Relaxed crystal structures

GaTaO4 (C2/m), relaxed in HSE06:
{"group": "C2/m", "cell": {"a": 12.497, "b": 3.802, "c": 6.59, "beta": 107.85}, "sites": [["Ga", "4i", 0.196, 0, 0.312], ["Ta", "4i", 0.1045, 0, 0.7278], ["O", "4i", 0.0547, 0, 0.3683], ["O", "4i", 0.1378, 0, 0.0142], ["O", "4i", 0.2577, 0, 0.6457], ["O", "4i", 0.3631, 0, 0.2983]]}

CaGaTaO5 (C2/c), relaxed in HSE06:
{"group": "C2/c", "cell": {"a": 6.821, "b": 9.061, "c": 7.448, "beta": 114.67}, "sites": [["Ca", "4e", 0, 0.1719, 0.25], ["Ta", "4b", 0.5, 0, 0.5], ["Ga", "4e", 0, 0.1834, 0.75], ["O", "4e", 0.5, 0.0693, 0.75], ["O", "8f", 0.1952, 0.0515, 0.9138], ["O", "8f", 0.3992, 0.2033, 0.3974]]}

Ca2LaGa3HfSi2O14 (C2), relaxed in HSE06:
{"group": "C2", "cell": {"a": 14.116, "b": 8.221, "c": 5.059, "beta": 89.42}, "sites": [["La", "2a", 0, 0.4207, 0], ["Ca", "4c", 0.2126, 0.7985, 0.0119], ["Hf", "2a", 0, -0.0078, 0], ["Ga", "2b", 0, 0.7534, 0.5], ["Ga", "4c", 0.3717, 0.629, 0.5045], ["Si", "4c", 0.3331, 0, 0.5473], ["O", "4c", 0.336, -0.0114, 0.2318], ["O", "4c", 0.1599, 0.3205, 0.3066], ["O", "4c", 0.0771, 0.5984, 0.3227], ["O", "4c", 0.7594, 0.09, 0.3213], ["O", "4c", 0.0445, 0.1856, 0.7579], ["O", "4c", 0.0733, 0.833, 0.764], ["O", "4c", 0.8846, 0.972, 0.7534]]}

La3Ga3Al2HfO14 (P321), relaxed in r2SCAN:
{"group": "P321", "cell": {"a": 8.265, "c": 5.124}, "sites": [["La", "3e", 0.4282, 0, 0], ["Hf", "1a", 0, 0, 0], ["Ga", "3f", 0.7503, 0, 0.5], ["Al", "2d", "1/3", "2/3", 0.537], ["O", "2d", "1/3", "2/3", 0.1983], ["O", "6g", 0.4656, 0.3131, 0.3109], ["O", "6g", 0.23, 0.0853, 0.758]]}

Ca2YGa3HfSi2O14 (C2), relaxed in HSE06:
{"group": "C2", "cell": {"a": 13.907, "b": 8.208, "c": 5.015, "beta": 87.75}, "sites": [["Y", "2a", 0, 0.415, 0], ["Ca", "4c", 0.2011, 0.7671, -0.0119], ["Hf", "2a", 0, 0.001, 0], ["Ga", "2b", 0, 0.7485, 0.5], ["Ga", "4c", 0.3712, 0.6257, 0.5086], ["Si", "4c", 0.3395, 0, 0.5539], ["O", "4c", 0.3564, 0.0035, 0.2365], ["O", "4c", 0.1608, 0.3203, 0.3026], ["O", "4c", 0.0727, 0.5953, 0.2932], ["O", "4c", 0.7563, 0.0957, 0.3335], ["O", "4c", 0.0427, 0.1944, 0.755], ["O", "4c", 0.0736, 0.8473, 0.7419], ["O", "4c", 0.879, 0.9758, 0.7747]]}

Y2GaAlO6 (P21/c), relaxed in r2SCAN:
{"group": "P2_1/n", "cell": {"a": 5.218, "b": 5.437, "c": 7.461, "beta": 89.97}, "sites": [["Y", "4e", 0.9848, 0.0613, 0.2498], ["Ga", "2c", 0, 0.5, 0], ["Al", "2b", 0.5, 0, 0], ["O", "4e", 0.0954, 0.4714, 0.2549], ["O", "4e", 0.6948, 0.2941, 0.0505], ["O", "4e", 0.7051, 0.3037, 0.4511]]}

CaMgGaTaO6 (Pc), relaxed in r2SCAN:
{"group": "Pn", "cell": {"a": 5.248, "b": 5.432, "c": 7.6, "beta": 89.54}, "sites": [["Ca", "2a", 0.987, 0.8007, 0.25], ["Mg", "2a", 0.0122, 0.6962, 0.7674], ["Ga", "2a", 0, 0.2509, 0.0018], ["Ta", "2a", 0.5005, 0.7495, -0.0004], ["O", "2a", 0.1288, 0.217, 0.2482], ["O", "2a", 0.9091, 0.3027, 0.746], ["O", "2a", 0.6783, 0.0681, 0.061], ["O", "2a", 0.2863, 0.4715, 0.9336], ["O", "2a", 0.6855, 0.0524, 0.4406], ["O", "2a", 0.3026, 0.4479, 0.5423]]}

Ca2LaGa3ZrSi2O14 (C2), relaxed in HSE06:
{"group": "C2", "cell": {"a": 14.117, "b": 8.227, "c": 5.064, "beta": 89.43}, "sites": [["La", "2a", 0, 0.4204, 0], ["Ca", "4c", 0.213, 0.7987, 0.0126], ["Zr", "2a", 0, -0.0085, 0], ["Ga", "2b", 0, 0.7528, 0.5], ["Ga", "4c", 0.3716, 0.6293, 0.5046], ["Si", "4c", 0.333, 0, 0.5475], ["O", "4c", 0.336, -0.0117, 0.2323], ["O", "4c", 0.1601, 0.3205, 0.3063], ["O", "4c", 0.0771, 0.598, 0.3225], ["O", "4c", 0.7594, 0.0902, 0.3213], ["O", "4c", 0.0444, 0.1862, 0.7569], ["O", "4c", 0.0736, 0.8324, 0.7634], ["O", "4c", 0.8843, 0.9716, 0.7522]]}

Ca2LaGa2ZrSi2BO14 (C2), relaxed in HSE06:
{"group": "C2", "cell": {"a": 14.025, "b": 8.003, "c": 4.966, "beta": 90.56}, "sites": [["La", "2a", 0, 0.4103, 0], ["Ca", "4c", 0.2203, 0.7814, -0.0085], ["Zr", "2a", 0, -0.038, 0], ["B", "2b", 0, 0.7201, 0.5], ["Ga", "4c", 0.3757, 0.615, 0.5165], ["Si", "4c", 0.3383, 0.0032, 0.5296], ["O", "4c", 0.3383, -0.0101, 0.2084], ["O", "4c", 0.1518, 0.3224, 0.3136], ["O", "4c", 0.068, 0.6035, 0.3503], ["O", "4c", 0.7561, 0.0897, 0.3399], ["O", "4c", 0.043, 0.1673, 0.754], ["O", "4c", 0.0536, 0.8103, 0.7042], ["O", "4c", 0.8711, 0.9721, 0.7992]]}

Ca4La2Ga5Hf2Si4BO28 (C2), relaxed in HSE06:
{"group": "I2", "cell": {"a": 14.062, "b": 8.145, "c": 10.001, "beta": 89.66}, "sites": [["B", "2a", 0, 0.7267, 0], ["Ga", "2b", 0, 0.7491, 0.5], ["La", "4c", -0.0022, 0.4136, 0.2489], ["Hf", "4c", -0.0054, 0.9775, 0.2409], ["Ca", "4c", 0.2037, 0.7694, 0.2451], ["Ca", "4c", 0.2219, 0.8021, 0.7531], ["Ga", "4c", 0.3748, 0.6162, 0.0078], ["Ga", "4c", 0.3705, 0.6307, 0.5032], ["Si", "4c", 0.3345, -0.0098, 0.026], ["Si", "4c", 0.338, 0.0132, 0.5152], ["O", "4c", 0.3405, 0.9759, 0.8667], ["O", "4c", 0.3382, 1.0032, 0.3559], ["O", "4c", 0.1536, 0.3331, 0.91], ["O", "4c", 0.1583, 0.3109, 0.3976], ["O", "4c", 0.0686, 0.6107, 0.9257], ["O", "4c", 0.0765, 0.593, 0.4083], ["O", "4c", 0.7589, 0.0827, 0.9113], ["O", "4c", 0.7564, 0.097, 0.4184], ["O", "4c", 0.0442, 0.177, 0.1282], ["O", "4c", 0.0432, 0.1723, 0.6274], ["O", "4c", 0.0512, 0.8171, 0.1025], ["O", "4c", 0.0769, 0.8234, 0.6326], ["O", "4c", 0.8691, 0.9916, 0.1427], ["O", "4c", 0.8865, 0.9552, 0.6348]]}
